Relaxed surfaces of In6Sb6Na (R-3m)

Miller indices refer to the conventional cell with roughly a = 4.6 Å, c = 142.5 Å. A slab's termination, or an adsorbate's site, needn't be the most stable one. Unless it was free, the lattice is the bulk crystal's, which may come from another functional.

A (0001) slab (12 In, 2 Na and 12 Sb atoms), relaxed in r2SCAN+rVV10:
26
Lattice="4.6334 0 0 -2.3167 4.0126 0 0 0 60.3597" pbc="T T F"
Na 0 0 7.328
Sb 0 2.675 8.857
In 2.317 1.338 9.993
Sb 2.317 1.338 12.797
In 0 0 13.739
Sb 0 0 16.549
In 0 2.675 17.496
Sb 0 2.675 20.306
In 2.317 1.338 21.252
Sb 2.317 1.338 24.062
In 0 0 25.005
Sb 0 0 27.813
In 0 2.675 28.772
In 0 2.675 31.588
Sb 2.317 1.338 32.546
In 2.317 1.338 35.355
Sb 0 0 36.298
In 0 0 39.108
Sb 0 2.675 40.054
In 0 2.675 42.864
Sb 2.317 1.338 43.811
In 2.317 1.338 46.621
Sb 0 0 47.563
In 0 0 50.366
Sb 0 2.675 51.502
Na 2.317 1.338 53.032

A (11-20) slab (60 In, 10 Na and 60 Sb atoms), relaxed in r2SCAN+rVV10:
130
Lattice="8.0253 0 0 2.6751 47.4408 0 0 0 24.0868" pbc="T T F"
Na 2.844 22.731 7.004
Na 7.857 24.71 7.004
Sb 8.164 9.832 7.144
Sb 2.809 13.601 7.143
Sb 5.508 17.252 7.119
Sb 5.192 30.188 7.119
Sb 7.891 33.84 7.143
Sb 2.536 37.609 7.144
Sb 2.883 2.317 7.153
Sb 5.503 6.087 7.154
Sb 8.049 21.426 7.243
Sb 2.652 26.014 7.243
Sb 5.198 41.354 7.154
Sb 7.817 45.124 7.153
In 5.786 19.891 7.903
In 4.914 27.549 7.903
In 0.416 1.355 8.016
In 3.05 4.971 7.976
In 5.7 8.743 7.969
In 8.379 12.485 7.959
In 3.008 16.25 7.974
In 7.692 31.19 7.974
In 2.321 34.955 7.959
In 5 38.698 7.969
In 7.651 42.47 7.976
In 10.284 46.085 8.016
In 1.27 9.042 9.644
In 3.937 12.831 9.649
In 6.649 16.556 9.649
In 1.285 20.384 9.593
Sb 4.029 21.345 9.648
Na 6.762 22.839 9.609
Na 3.938 24.602 9.609
Sb 6.672 26.096 9.648
In 9.415 27.056 9.593
In 4.052 30.885 9.649
In 6.763 34.61 9.649
In 9.43 38.399 9.644
In 3.95 1.41 9.688
In 6.607 5.322 9.671
Sb 3.944 10.012 9.75
Sb 1.282 17.562 9.746
Sb 9.418 29.879 9.746
Sb 6.756 37.429 9.75
In 4.093 42.119 9.671
In 6.75 46.031 9.688
Sb 6.609 2.509 9.806
Sb 1.282 6.223 9.754
Sb 6.634 13.738 9.758
Sb 4.066 33.703 9.758
Sb 9.418 41.218 9.754
Sb 4.091 44.932 9.806
In 8.021 1.415 12.043
Sb 2.673 2.43 12.043
In 2.644 5.252 12.043
Sb 5.319 6.241 12.043
In 5.307 9.057 12.043
Sb 8.017 9.944 12.043
In 8.006 12.766 12.043
Sb 2.658 13.743 12.043
In 2.628 16.572 12.043
Sb 5.346 17.444 12.043
In 5.349 20.255 12.043
Sb 8.028 21.37 12.043
Na 2.722 22.756 12.043
Na 7.979 24.685 12.043
Sb 2.672 26.071 12.043
In 5.351 27.186 12.043
Sb 5.355 29.997 12.043
In 8.073 30.869 12.043
Sb 8.042 33.698 12.043
In 2.695 34.675 12.043
Sb 2.684 37.497 12.043
In 5.393 38.384 12.043
Sb 5.382 41.2 12.043
In 8.056 42.189 12.043
Sb 8.028 45.011 12.043
In 2.679 46.026 12.043
Sb 6.609 2.509 14.281
Sb 1.282 6.223 14.333
Sb 3.944 10.012 14.337
Sb 6.634 13.738 14.328
Sb 1.282 17.562 14.341
Sb 9.418 29.879 14.341
Sb 4.066 33.703 14.328
Sb 6.756 37.429 14.337
Sb 9.418 41.218 14.333
Sb 4.091 44.932 14.281
In 3.95 1.41 14.399
In 6.607 5.322 14.415
In 1.27 9.042 14.443
In 3.937 12.831 14.438
In 6.649 16.556 14.437
Sb 4.029 21.345 14.439
Sb 6.672 26.096 14.439
In 4.052 30.885 14.437
In 6.763 34.61 14.438
In 9.43 38.399 14.443
In 4.093 42.119 14.415
In 6.75 46.031 14.399
In 1.285 20.384 14.494
Na 6.762 22.839 14.478
Na 3.938 24.602 14.478
In 9.415 27.056 14.494
In 0.416 1.355 16.071
In 3.05 4.971 16.111
In 5.7 8.743 16.117
In 8.379 12.485 16.128
In 3.008 16.25 16.113
In 7.692 31.19 16.113
In 2.321 34.955 16.128
In 5 38.698 16.117
In 7.651 42.47 16.111
In 10.284 46.085 16.071
In 5.786 19.891 16.183
In 4.914 27.549 16.183
Sb 8.049 21.426 16.844
Sb 2.652 26.014 16.844
Sb 2.883 2.317 16.934
Sb 5.503 6.087 16.932
Sb 8.164 9.832 16.942
Sb 2.809 13.601 16.943
Sb 7.891 33.84 16.943
Sb 2.536 37.609 16.942
Sb 5.198 41.354 16.932
Sb 7.817 45.124 16.934
Sb 5.508 17.252 16.968
Sb 5.192 30.188 16.968
Na 2.844 22.731 17.082
Na 7.857 24.71 17.082

A (11-23) slab (60 In, 10 Na and 60 Sb atoms), relaxed in r2SCAN+rVV10:
130
Lattice="8.0253 0 0 -1.3375 47.4973 0 0 0 26.2523" pbc="T T F"
Sb 2.952 2.486 7.251
Sb 5.617 6.14 7.546
Sb 0.21 9.866 7.669
Sb 2.853 13.599 7.843
Sb 5.526 17.234 7.947
Na 2.873 22.688 7.992
Na -0.181 24.643 8.066
Sb 0.049 21.364 8.2
In 3.143 5.11 8.313
Sb 2.64 25.95 8.378
Sb 5.187 30.096 8.442
In 0.563 2.266 8.49
In 5.782 8.791 8.48
In 0.395 12.498 8.623
Sb -0.161 33.74 8.623
In 5.741 19.894 8.737
In 3.035 16.231 8.782
Sb 2.481 37.515 8.78
Sb 5.115 41.267 8.941
In 4.966 27.384 9.031
Sb -0.308 45.1 9.216
In -0.347 31.041 9.35
In 2.286 34.81 9.495
In 3.871 1.266 9.744
In 4.935 38.559 9.658
In -0.494 42.37 9.841
In 2.207 45.979 10.024
In 6.621 5.279 10.069
Sb 1.318 6.15 10.15
In 1.301 8.993 10.147
Sb 6.493 2.413 10.207
Sb 3.989 9.907 10.308
In 3.963 12.747 10.321
Sb 6.659 13.636 10.467
In 6.633 16.477 10.461
In 1.283 20.275 10.532
Sb 1.28 17.438 10.594
Sb 4.031 21.205 10.604
Na 6.779 22.684 10.624
Na 3.929 24.444 10.695
Sb 6.678 25.921 10.779
In 1.398 26.855 10.785
In 4.069 30.656 11.004
Sb 1.4 29.68 11.06
Sb 4.045 33.488 11.222
In 6.738 34.389 11.154
In 1.357 38.198 11.3
Sb 6.715 37.22 11.358
Sb 1.326 41.03 11.508
In 4.01 41.963 11.469
Sb 4.054 44.781 11.745
In 6.717 45.882 11.803
Sb 2.712 2.29 12.177
In 0.082 1.156 12.267
In 2.704 5.107 12.396
Sb 5.381 6.063 12.486
In 5.367 8.894 12.567
Sb 0.049 9.748 12.596
In 0.011 12.587 12.711
Sb 2.686 13.546 12.746
In 2.638 16.389 12.857
Sb 5.349 17.257 12.89
In 5.331 20.083 12.999
Sb 0.014 21.133 13.037
Na 2.746 22.506 13.091
Na -0.071 24.426 13.162
Sb 2.661 25.799 13.215
In 5.369 26.85 13.253
Sb 5.352 29.676 13.362
In 0.037 30.543 13.396
Sb -0.011 33.387 13.506
In 2.664 34.346 13.542
Sb 2.626 37.184 13.657
In 5.333 38.039 13.685
Sb 5.319 40.87 13.766
In -0.029 41.825 13.857
In 2.593 45.776 13.985
Sb -0.037 44.643 14.075
In 3.984 1.05 14.449
Sb 6.646 2.151 14.507
Sb 1.349 5.902 14.745
In 6.69 4.97 14.784
Sb 3.986 9.712 14.894
In 1.318 8.735 14.952
Sb 6.656 13.444 15.03
In 3.962 12.543 15.099
In 6.631 16.277 15.248
Sb 1.275 17.252 15.192
In 1.277 20.078 15.467
Sb 4.023 21.012 15.474
Na 6.772 22.489 15.557
Na 3.922 24.248 15.628
Sb 6.67 25.728 15.648
In 1.392 26.657 15.72
Sb 1.395 29.495 15.658
In 4.067 30.455 15.791
Sb 4.042 33.296 15.785
In 6.737 34.185 15.932
Sb 6.711 37.025 15.944
Sb 4.208 44.52 16.045
In 1.374 37.939 16.105
Sb 1.357 40.783 16.103
In 0.468 0.953 16.228
In 4.08 41.653 16.183
In 3.169 4.562 16.411
In -1.196 45.667 16.509
In 5.765 8.374 16.594
In 0.389 12.122 16.757
In 3.022 15.891 16.903
Sb 2.983 1.832 17.036
In 5.735 19.548 17.221
Sb 5.586 5.665 17.311
Sb 0.194 9.417 17.473
In 4.959 27.038 17.515
In -0.36 30.701 17.47
Sb 2.836 13.192 17.629
In 2.28 34.434 17.629
Sb 5.514 16.836 17.81
In 4.918 38.141 17.772
In 2.112 44.667 17.762
Sb 0.035 20.982 17.874
In -0.468 41.822 17.94
Sb 2.626 25.568 18.052
Na 2.856 22.289 18.187
Na -0.198 24.245 18.26
Sb 5.174 29.698 18.306
Sb -0.177 33.334 18.41
Sb 2.465 37.066 18.583
Sb 5.084 40.793 18.706
Sb -0.277 44.447 19.002

A (11-26) slab (60 In, 10 Na and 60 Sb atoms), relaxed in r2SCAN+rVV10 with the first 56 atoms held:
130
Lattice="8.0253 0 0 2.6751 47.6665 0 0 0 28.195" pbc="T T F"
Na 6.688 21.536 11.699
In 2.675 44.914 11.655
In 8.025 0.051 11.929
Na 4.013 23.428 11.884
Sb 2.675 1 12.021
Sb 6.688 24.885 12.027
In 9.363 26.011 12.136
In 2.675 3.795 12.294
Sb 5.35 4.732 12.386
Sb 9.363 28.798 12.409
In 4.013 29.734 12.5
In 5.35 7.528 12.659
Sb 8.025 8.47 12.751
Sb 4.013 32.53 12.773
In 6.688 33.473 12.865
In 8.025 11.266 13.024
Sb 2.675 12.209 13.116
Sb 6.688 36.269 13.138
In 9.363 37.211 13.23
In 2.675 15.005 13.389
Sb 5.35 15.941 13.481
Sb 9.363 40.007 13.503
In 4.013 40.944 13.595
In 5.35 18.728 13.753
Sb 8.025 19.854 13.863
Sb 4.013 43.739 13.868
Na 2.675 21.311 14.005
In 6.688 44.688 13.961
Na 8.025 23.203 14.19
In 6.688 47.492 14.234
Sb 6.688 0.775 14.327
Sb 2.675 24.66 14.332
In 5.35 25.786 14.442
In 6.688 3.57 14.6
Sb 1.338 4.507 14.692
Sb 5.35 28.572 14.714
In 8.025 29.509 14.806
In 1.338 7.303 14.965
Sb 4.013 8.245 15.057
Sb 8.025 32.305 15.079
In 2.675 33.248 15.171
In 4.013 11.04 15.33
Sb 6.688 11.984 15.422
Sb 2.675 36.044 15.444
In 5.35 36.985 15.536
In 6.688 14.779 15.695
Sb 1.338 15.716 15.786
Sb 5.35 39.781 15.809
In 8.025 40.718 15.901
In 1.338 18.503 16.059
Sb 4.013 19.628 16.169
Sb 8.025 43.514 16.174
Na 6.688 21.086 16.311
In 2.675 44.463 16.266
Na 4.013 22.978 16.496
In 2.675 47.267 16.54
Sb 5.306 4.878 7.577
Sb 1.437 1.372 7.786
Sb 8.101 8.742 7.861
Sb 2.789 12.535 8.248
In 2.779 3.8 8.337
In 5.642 7.485 8.565
Sb 5.496 16.237 8.59
In 8.345 11.321 8.921
Sb 8 20.423 9.142
Na 2.779 21.827 9.127
In 3.006 15.104 9.332
Na 7.832 23.715 9.287
In 3.686 0.249 9.364
Sb 7.007 1.171 9.47
In 5.749 18.806 9.625
Sb 2.591 25.055 9.714
Sb 5.105 29.198 9.899
In 6.609 3.924 9.961
Sb 1.181 5.064 10.24
In 1.279 7.855 10.285
Sb 7.774 32.938 10.263
In 5.544 45.249 10.277
In 4.885 26.486 10.438
Sb 3.976 8.713 10.476
In 3.961 11.531 10.648
Sb 2.411 36.661 10.625
Sb 6.645 12.455 10.849
In 7.575 30.213 10.782
In 6.663 15.277 11.017
Sb 5.028 40.383 10.958
In 2.222 33.935 11.139
Sb 1.297 16.267 11.23
In 1.255 19.108 11.332
Sb 7.971 43.967 11.409
Sb 3.991 20.073 11.507
In 4.88 37.652 11.502
In 7.52 41.252 11.825
In 3.18 3.262 16.37
In 5.821 6.862 16.693
Sb 6.71 24.44 16.688
Sb 2.729 0.546 16.786
In 9.446 25.406 16.863
Sb 9.403 28.247 16.965
In 8.478 10.579 17.056
Sb 5.673 4.131 17.237
In 4.038 29.236 17.178
Sb 4.055 32.059 17.346
In 3.126 14.301 17.413
In 6.739 32.982 17.547
Sb 8.29 7.852 17.57
Sb 6.724 35.801 17.719
In 5.815 18.027 17.757
Sb 2.927 11.576 17.932
In 9.421 36.659 17.91
In 7.832 46.932 17.918
Sb 9.519 39.449 17.955
In 4.091 40.59 18.234
Sb 5.595 15.316 18.296
Sb 8.11 19.458 18.481
In 4.951 25.708 18.57
Sb 3.694 43.342 18.725
In 7.014 44.264 18.831
Na 2.868 20.798 18.908
In 7.695 29.41 18.863
Na 7.921 22.687 19.068
Sb 2.7 24.091 19.053
In 2.355 33.193 19.274
Sb 5.205 28.276 19.605
In 5.059 37.029 19.63
Sb 7.911 31.979 19.947
In 7.921 40.714 19.858
Sb 2.599 35.772 20.334
Sb 9.263 43.142 20.409
Sb 5.394 39.636 20.618

A (11-26) slab (60 In, 10 Na and 60 Sb atoms), relaxed in r2SCAN+rVV10 with the first 48 atoms held:
130
Lattice="8.0253 0 0 2.6751 47.6665 0 0 0 26.1899" pbc="T T F"
Sb 2.675 1.901 11.019
Sb 6.688 25.786 11.024
In 9.363 26.912 11.134
In 2.675 4.696 11.292
Sb 5.35 5.633 11.383
Sb 9.363 29.698 11.406
In 4.013 30.635 11.498
In 5.35 8.429 11.656
Sb 8.025 9.371 11.748
Sb 4.013 33.431 11.771
In 6.688 34.374 11.863
In 8.025 12.166 12.021
Sb 2.675 13.11 12.114
Sb 6.688 37.17 12.136
In 9.363 38.111 12.228
In 2.675 15.905 12.387
Sb 5.35 16.842 12.478
Sb 9.363 40.907 12.501
In 4.013 41.844 12.592
In 5.35 19.629 12.75
Sb 8.025 20.754 12.86
Sb 4.013 44.64 12.865
Na 2.675 22.212 13.003
In 6.688 45.589 12.958
In 4.013 0.726 13.232
Na 8.025 24.104 13.187
Sb 6.688 1.676 13.325
Sb 2.675 25.561 13.33
In 5.35 26.687 13.44
In 6.688 4.471 13.598
Sb 1.338 5.408 13.689
Sb 5.35 29.473 13.712
In 8.025 30.41 13.803
In 1.338 8.204 13.962
Sb 4.013 9.145 14.054
Sb 8.025 33.205 14.076
In 2.675 34.149 14.168
In 4.013 11.941 14.327
Sb 6.688 12.885 14.419
Sb 2.675 36.945 14.441
In 5.35 37.886 14.533
In 6.688 15.68 14.692
Sb 1.338 16.617 14.784
Sb 5.35 40.682 14.806
In 8.025 41.619 14.898
In 1.338 19.403 15.056
Sb 4.013 20.529 15.166
Sb 8.025 44.414 15.171
Sb 3 13.532 7.276
Sb 5.6 17.2 7.554
Sb 9.151 41.379 7.618
Sb 6.963 36.882 7.655
Sb 3.755 45.109 7.99
Sb 8.063 21.337 8.073
Na 2.811 22.757 8.082
Na 7.846 24.7 8.237
In 9.028 38.669 8.245
Sb 6.962 2.027 8.38
In 8.577 13.315 8.362
In 3.138 16.151 8.37
In 5.815 19.767 8.624
In 3.587 42.385 8.556
Sb 2.593 25.935 8.7
Sb 1.569 5.68 8.835
Sb 5.097 30.12 8.926
In 6.244 45.972 8.885
In 4.491 0.966 9.081
Sb 7.579 34.297 9.098
Sb 4.244 9.357 9.164
In 7.111 4.558 9.502
In 4.849 27.43 9.455
In 3.783 12.045 9.71
In 5.611 38.206 9.757
In 1.758 8.244 9.858
Sb 2.879 37.428 9.908
Sb 6.418 13.387 9.991
In 6.648 16.256 10.04
In 7.389 31.429 10.133
In 2.141 34.753 10.064
Sb 1.318 17.185 10.208
Sb 5.378 40.995 10.206
In 8.052 41.947 10.19
In 1.265 20.054 10.328
Sb 4.025 20.977 10.487
Na 6.78 22.51 10.596
Sb 8.073 44.722 10.622
In 2.71 45.808 10.598
Na 3.966 24.29 10.825
In 7.985 0.937 10.864
In 2.716 45.378 15.326
Na 6.734 22.025 15.365
In 7.99 0.507 15.592
Sb 2.627 1.593 15.568
Na 3.92 23.805 15.594
Sb 6.675 25.338 15.703
In 9.435 26.261 15.862
In 2.648 4.368 16
Sb 5.323 5.32 15.984
Sb 9.382 29.131 15.982
In 8.559 11.562 16.126
In 3.311 14.886 16.057
In 4.052 30.059 16.15
Sb 4.282 32.928 16.199
Sb 7.822 8.887 16.282
In 8.943 38.071 16.331
In 5.089 8.109 16.433
In 6.917 34.27 16.48
In 5.851 18.885 16.735
In 3.589 41.757 16.688
Sb 6.456 36.958 17.026
Sb 3.121 12.018 17.092
In 6.209 45.349 17.109
In 4.456 0.343 17.305
Sb 5.603 16.195 17.264
Sb 9.131 40.635 17.355
Sb 8.108 20.38 17.49
In 7.114 3.93 17.634
In 4.885 26.549 17.566
In 7.563 30.164 17.82
In 2.123 33 17.828
Sb 3.738 44.289 17.81
In 1.673 7.647 17.944
Na 2.854 21.615 17.953
Na 7.889 23.558 18.107
Sb 2.637 24.979 18.117
Sb 6.945 1.206 18.2
Sb 3.737 9.433 18.535
Sb 1.549 4.937 18.571
Sb 5.101 29.115 18.636
Sb 7.7 32.784 18.914

A (11-29) slab (60 In, 10 Na and 60 Sb atoms), relaxed in r2SCAN+rVV10 with the first 48 atoms held:
130
Lattice="8.0253 0 0 -1.3375 47.9472 0 0 0 26.1668" pbc="T T F"
In 1.338 7.82 11.085
Na 0 23.739 11.076
Sb 4.013 8.756 11.222
Sb 1.338 40.556 11.198
Sb 2.675 25.187 11.288
In 4.013 41.488 11.335
In 5.35 26.307 11.452
In 4.013 11.535 11.63
Sb 4.013 44.266 11.742
Sb 6.688 12.474 11.767
Sb 5.35 29.077 11.858
In 6.688 45.21 11.88
In 0 30.008 11.994
In 6.688 15.253 12.174
In 0 0.05 12.288
Sb 1.338 16.184 12.311
Sb 2.675 0.994 12.427
Sb 0 32.787 12.402
In 2.675 33.725 12.539
In 1.338 18.954 12.716
In 2.675 3.773 12.834
Sb 4.013 20.073 12.88
Sb 2.675 36.505 12.946
Sb 5.35 4.705 12.97
Na 6.688 21.522 13.093
In 5.35 37.44 13.083
In 5.35 7.484 13.378
Na 4.013 23.403 13.368
Sb 0 8.42 13.515
Sb 5.35 40.22 13.49
Sb 6.688 24.852 13.58
In 0 41.152 13.627
In 1.338 25.971 13.744
In 0 11.2 13.922
Sb 0 43.931 14.034
Sb 2.675 12.138 14.059
Sb 1.338 28.741 14.15
In 2.675 44.875 14.172
In 4.013 29.672 14.287
In 2.675 14.917 14.466
Sb 5.35 15.848 14.603
In 2.675 47.662 14.581
Sb 6.688 0.659 14.719
Sb 4.013 32.451 14.694
In 6.688 33.389 14.831
In 5.35 18.618 15.009
In 6.688 3.437 15.126
Sb 0 19.737 15.173
Sb 1.627 16.691 7.502
Sb 2.951 1.486 7.553
Sb -0.297 33.575 7.63
In 6.818 17.535 7.679
Sb 5.509 5.237 8.072
Sb 2.45 37.278 8.131
Na 6.92 22.233 8.227
Sb 4.157 20.867 8.252
In 7.11 30.898 8.446
Na 3.876 24.095 8.502
In 1.965 19.183 8.605
In 2.187 34.502 8.58
In 0.766 0.056 8.675
In 3.047 4.029 8.74
Sb 0.223 8.925 8.698
Sb 5.032 41.039 8.697
Sb 6.588 25.484 8.947
In 4.902 38.263 9.104
Sb -0.247 44.879 9.212
In 5.769 7.76 9.291
Sb 2.921 12.672 9.255
Sb 1.432 29.516 9.449
In 4.352 30.271 9.458
In -0.526 42.017 9.616
In 0.859 26.799 9.729
In 0.472 11.477 9.847
In 2.619 15.435 9.859
In 4.096 0.467 9.963
Sb 5.325 16.472 10.01
Sb 4 33.048 10.147
In 2.296 45.687 10.062
Sb 6.744 1.363 10.155
In 6.655 34.059 10.217
In 5.299 19.295 10.408
In 6.643 4.196 10.459
Sb 0.03 20.34 10.489
Sb 1.319 5.024 10.7
Na 2.726 21.863 10.737
Sb 6.712 36.837 10.695
In 1.372 37.756 10.715
Sb 1.332 4.406 15.238
Sb 6.733 36.184 15.21
In 1.412 37.029 15.444
Na 2.752 21.158 15.591
In 1.304 7.195 15.744
Sb 1.38 39.852 15.74
Sb 3.97 8.171 15.795
Sb 2.751 24.435 15.859
In 4.098 40.664 15.986
Na -0.13 23.009 16.14
In 5.367 25.744 16.052
Sb 4.259 43.513 16.12
In 7.156 14.354 16.197
Sb 6.515 11.668 16.301
In 3.758 10.959 16.359
In -0.81 47.453 16.423
Sb 5.039 28.505 16.645
In 2.248 33.43 16.64
In -1.162 44.679 16.581
In 1.895 17.951 16.741
In 0.662 29.698 16.721
In 3.175 3.012 16.814
In 4.961 37.063 17.171
Sb 3.051 0.25 17.267
Sb 1.651 14.982 17.261
Sb -0.241 32.298 17.259
In 5.788 6.716 17.351
Sb 4.271 19.312 17.545
In 1.182 26.03 17.624
Sb 5.638 3.947 17.743
Na 6.76 17.419 17.678
In -0.422 40.702 17.685
Sb 2.487 35.95 17.844
In 2.155 43.613 17.822
In 0.427 10.399 17.89
Na 4.906 22.41 18.129
Sb 0.225 7.643 18.346
Sb 2.665 28.37 18.328
Sb 6.782 24.882 18.369
Sb 5.148 39.585 18.401
Sb 2.449 12.186 18.518
Sb -0.257 43.232 18.96

A (11-29) slab (60 In, 10 Na and 60 Sb atoms), relaxed in r2SCAN+rVV10 with the first 52 atoms held:
130
Lattice="8.0253 0 0 -1.3375 47.9472 0 0 0 26.1014" pbc="T T F"
In 5.35 6.141 10.906
Na 4.013 22.06 10.896
Sb 0 7.077 11.043
Sb 5.35 38.877 11.019
Sb 6.688 23.508 11.108
In 0 39.808 11.155
In 1.338 24.628 11.272
In 0 9.856 11.45
Sb 2.675 10.795 11.587
Sb 0 42.587 11.562
Sb 1.338 27.398 11.678
In 2.675 43.531 11.7
In 4.013 28.329 11.815
In 2.675 13.573 11.994
Sb 5.35 14.505 12.131
In 2.675 46.318 12.109
Sb 4.013 31.108 12.222
Sb 5.35 47.262 12.247
In 6.688 32.046 12.359
In 5.35 17.275 12.537
In 6.688 2.094 12.654
Sb 0 18.394 12.701
Sb 1.338 3.026 12.791
Sb 6.688 34.825 12.766
Na 2.675 19.843 12.913
In 1.338 35.761 12.904
In 1.338 5.805 13.198
Na 0 21.724 13.188
Sb 4.013 6.741 13.335
Sb 1.338 38.541 13.311
Sb 2.675 23.173 13.401
In 4.013 39.473 13.447
In 5.35 24.292 13.565
In 4.013 9.521 13.742
Sb 6.688 10.459 13.88
Sb 4.013 42.251 13.854
Sb 5.35 27.062 13.971
In 6.688 43.196 13.993
In 0 27.993 14.107
In 6.688 13.238 14.287
Sb 1.338 14.169 14.423
In 6.688 45.983 14.401
Sb 0 30.772 14.514
Sb 1.338 46.927 14.539
In 2.675 31.71 14.652
In 1.338 16.939 14.829
In 2.675 1.758 14.946
Sb 4.013 18.058 14.993
Sb 5.35 2.69 15.083
Sb 2.675 34.49 15.059
Na 6.688 19.507 15.205
In 5.35 35.426 15.196
Sb 5.626 15.03 7.297
Sb 5.603 47.715 7.391
In 2.816 15.775 7.601
Sb 4.261 31.079 7.77
Sb 1.478 3.529 7.9
Sb 6.494 35.608 7.941
Sb 0.15 19.147 8.017
Na 2.847 20.641 8.105
Na -0.165 22.536 8.29
In 5.958 17.519 8.434
In 6.31 32.843 8.423
Sb 4.224 7.229 8.515
Sb 1.018 39.355 8.511
In 3.418 46.274 8.491
In 7.041 2.315 8.572
Sb 2.579 23.795 8.809
In 0.933 36.567 8.924
Sb 3.763 43.208 9.02
In 1.743 6.058 9.11
Sb 6.919 10.981 9.069
Sb 4.965 28.298 9.055
In 3.475 40.315 9.445
In 4.467 9.782 9.663
In 6.581 13.738 9.664
In 4.792 25.374 9.677
In -1.254 46.696 9.792
Sb 1.257 14.813 9.868
In 2.909 32.278 9.924
In 6.306 43.976 9.888
In -0.483 28.778 10.025
Sb 0.176 31.498 9.99
Sb 1.39 47.608 9.966
In 1.271 17.647 10.22
In 2.635 2.495 10.278
Sb 4.043 18.664 10.316
Sb 5.326 3.346 10.529
Na 6.786 20.224 10.522
Sb 2.72 35.079 10.485
In 5.384 36.062 10.524
In 5.316 5.505 15.577
Sb -0.045 6.487 15.617
Na 3.914 21.343 15.58
Sb 5.374 38.221 15.573
Sb 6.657 22.903 15.785
In 0.04 39.072 15.824
In 1.404 23.92 15.881
Sb 2.5 10.069 16.111
In 3.158 12.788 16.077
Sb -0.052 41.906 16.136
In -0.234 9.289 16.178
Sb 1.418 26.754 16.234
In 3.057 45.538 16.214
In 2.592 42.817 16.31
In 5.909 16.193 16.424
In 4.119 27.829 16.437
In 6.233 31.785 16.438
In 7.225 1.252 16.656
Sb 5.735 13.269 17.046
Sb 3.781 30.586 17.032
In 0.932 35.508 16.992
Sb 5.6 46.306 17.082
In 1.742 5 17.177
Sb 0.096 17.772 17.293
In 3.659 39.252 17.529
Sb 1.657 2.212 17.59
Sb 6.477 34.338 17.586
In 5.945 43.24 17.61
In 4.39 8.724 17.679
In 4.742 24.048 17.668
Na 2.84 19.031 17.811
Na -0.172 20.926 17.997
Sb 2.525 22.42 18.085
Sb 4.206 5.958 18.16
Sb 1.197 38.037 18.202
Sb 6.439 10.488 18.332
In -0.141 25.792 18.501
Sb 3.76 41.799 18.71
Sb 5.075 26.537 18.804

A (1 0 -1 22) slab (48 In, 8 Na and 48 Sb atoms), relaxed in r2SCAN+rVV10:
104
Lattice="4.6334 0 0 0 55.8258 0 0 0 28.3294" pbc="T T F"
Sb 0 10.013 7.243
Sb 2.317 27.5 7.172
Na 0 4.256 7.349
In 2.317 41.987 7.632
Sb 0 23.705 7.921
Sb 2.317 47.574 8
In 0 45.954 8.243
Sb 2.317 6.019 8.291
In 0 28.368 8.438
In 2.317 10.887 8.57
In 0 7.649 8.819
In 2.317 25.1 8.803
Sb 0 43.235 8.902
In 2.317 55.566 9.07
Sb 0 1.36 9.505
Sb 0 15.854 9.617
Sb 2.317 19.894 9.569
In 0 21.51 9.632
Sb 2.317 39.647 9.624
In 0 38.098 9.831
Na 2.317 3.372 9.901
In 2.317 17.217 10.508
Sb 0 35.425 10.604
In 0 51.536 10.644
Sb 2.317 53.109 10.553
In 2.317 33.797 10.687
In 2.317 47.655 10.819
Sb 0 29.711 10.928
Sb 2.317 12.185 11.054
Na 2.317 6.241 11.292
In 0 13.779 11.465
Sb 2.317 25.821 11.617
In 2.317 31.136 11.637
In 0 43.819 11.676
Sb 0 8.157 11.799
Sb 0 49.022 11.756
In 0 1.646 12.437
In 0 27.25 12.372
Sb 2.317 45.293 12.371
In 2.317 9.769 12.461
Sb 0 22.026 12.478
In 2.317 39.986 12.497
Sb 2.317 3.306 12.999
In 2.317 23.482 13.178
Sb 0 41.443 13.193
Sb 2.317 18.044 13.282
In 2.317 53.617 13.419
Na 0 5.283 13.459
In 0 35.915 13.496
In 0 19.566 13.811
Sb 2.317 37.522 13.93
Sb 0 55.134 14.005
Sb 0 14.216 14.324
Sb 2.317 31.828 14.4
In 0 49.784 14.518
In 0 33.435 14.833
Na 0 8.242 14.871
In 2.317 15.733 14.911
Sb 2.317 51.306 15.047
Sb 0 27.907 15.136
In 2.317 45.868 15.151
Sb 2.317 10.218 15.33
In 2.317 29.364 15.832
In 2.317 3.755 15.868
In 0 11.879 15.893
Sb 0 47.325 15.851
Sb 2.317 24.057 15.958
In 0 42.1 15.957
Sb 0 5.367 16.53
Sb 0 20.328 16.574
In 0 25.531 16.654
In 2.317 38.214 16.692
Sb 2.317 43.529 16.712
In 0 55.571 16.864
Na 2.317 7.283 17.037
Sb 2.317 1.34 17.275
Sb 0 39.639 17.402
In 2.317 21.695 17.51
In 2.317 35.553 17.642
In 0 17.814 17.686
Sb 0 33.925 17.726
Sb 2.317 16.241 17.776
In 2.317 52.133 17.822
Na 2.317 10.153 18.429
In 0 31.252 18.498
Sb 2.317 29.703 18.706
In 0 47.84 18.697
Sb 0 53.496 18.713
Sb 0 12.164 18.824
Sb 2.317 49.456 18.76
In 2.317 13.784 19.26
Sb 0 26.115 19.427
In 0 5.875 19.51
In 2.317 44.25 19.526
In 2.317 2.637 19.76
In 0 40.982 19.892
Sb 2.317 7.506 20.039
In 0 23.396 20.086
Sb 2.317 21.776 20.329
Sb 0 45.645 20.408
In 2.317 27.363 20.698
Na 0 9.268 20.981
Sb 0 3.512 21.086
Sb 2.317 41.85 21.157
